Relaxed structures from a DFT study of the gas-phase ligand exchange IrF6 + SiH2I2 → IrF5I + SiH2FI

They can include metastable forms and fragments. Learned potentials proposed many of the starting structures.

An intermediate (6 F, 2 H, 2 I, 1 Ir and 1 Si atoms, quartet), relaxed in ωB97X-D3(BJ):
12
pbc="F F F"
Ir -1.316 -0.661 0.625
F 0.016 -1.87 0.982
F 0.226 0.77 0.402
F -1.074 -0.977 -1.235
F -1.502 -0.291 2.456
F -2.66 -1.9 0.76
F -2.448 0.725 0.212
I 2.338 -0.723 -1.688
Si 1.006 1.151 -1.036
H 1.842 2.297 -0.663
H -0.065 1.43 -1.999
I 3.638 0.047 1.184
